Relaxed crystal structures

Nb3SI4Cl3 (P3m1), relaxed in r2SCAN+rVV10:
{"group": "P3m1", "cell": {"a": 7.382, "c": 6.464}, "sites": [["Nb", "3d", 0.129, 0.871, 0], ["S", "1a", 0, 0, 0.2698], ["I", "1b", "1/3", "2/3", 0.7635], ["I", "3d", 0.5035, 0.4965, 0.2432], ["Cl", "3d", 0.8416, 0.1584, 0.7592]]}
